Relaxed crystal structures

TiO2 (Pbca), relaxed in r2SCAN:
{"group": "Pbca", "cell": {"a": 18.756, "b": 4.93, "c": 4.878}, "sites": [["Ti", "8c", 0.0697, 0.0482, 0.1634], ["Ti", "8c", 0.1826, 0.9553, 0.6664], ["O", "8c", 0.0183, 0.3507, 0.3129], ["O", "8c", 0.1126, 0.7664, 0.4138], ["O", "8c", 0.1393, 0.2433, 0.4211], ["O", "8c", 0.2306, 0.627, 0.5586]]}

TiO2 (Pbca), relaxed in r2SCAN:
{"group": "Pbca", "cell": {"a": 28.194, "b": 4.915, "c": 4.923}, "sites": [["Ti", "8c", 0.0373, 0.9485, 0.7512], ["Ti", "8c", 0.1303, 0.0501, 0.0809], ["Ti", "8c", 0.2051, 0.954, 0.5834], ["O", "8c", 0.0093, 0.24, 0.516], ["O", "8c", 0.072, 0.6585, 0.5951], ["O", "8c", 0.0956, 0.3424, 0.2384], ["O", "8c", 0.1586, 0.7661, 0.329], ["O", "8c", 0.1765, 0.2439, 0.3401], ["O", "8c", 0.2372, 0.6282, 0.4776]]}

TiO2 (Pbca), relaxed in r2SCAN:
{"group": "Pbca", "cell": {"a": 18.949, "b": 4.863, "c": 5.01}, "sites": [["Ti", "8c", 0.0556, 0.9464, 0.7499], ["Ti", "8c", 0.1946, 0.0522, 0.0751], ["O", "8c", 0.0135, 0.2417, 0.5235], ["O", "8c", 0.1086, 0.6719, 0.5817], ["O", "8c", 0.1411, 0.3263, 0.2529], ["O", "8c", 0.2352, 0.7565, 0.3289]]}

TiO2 (Pc), relaxed in r2SCAN:
{"group": "Pc", "cell": {"a": 9.423, "b": 4.935, "c": 4.881, "beta": 95.24}, "sites": [["Ti", "2a", 0.1394, 0.7968, 0.1875], ["Ti", "2a", 0.8606, 0.705, 0.816], ["Ti", "2a", 0.3652, 0.7071, 0.7302], ["Ti", "2a", 0.6339, 0.2074, 0.7747], ["O", "2a", 0.0352, 0.0975, 0.321], ["O", "2a", 0.9652, 0.4038, 0.6775], ["O", "2a", 0.2258, 0.5172, 0.4531], ["O", "2a", 0.7731, 1.013, 0.5575], ["O", "2a", 0.2778, 0.9946, 0.4692], ["O", "2a", 0.7227, 0.5116, 0.5303], ["O", "2a", 0.4624, 0.3765, 0.636], ["O", "2a", 0.5369, 0.8752, 0.6558]]}
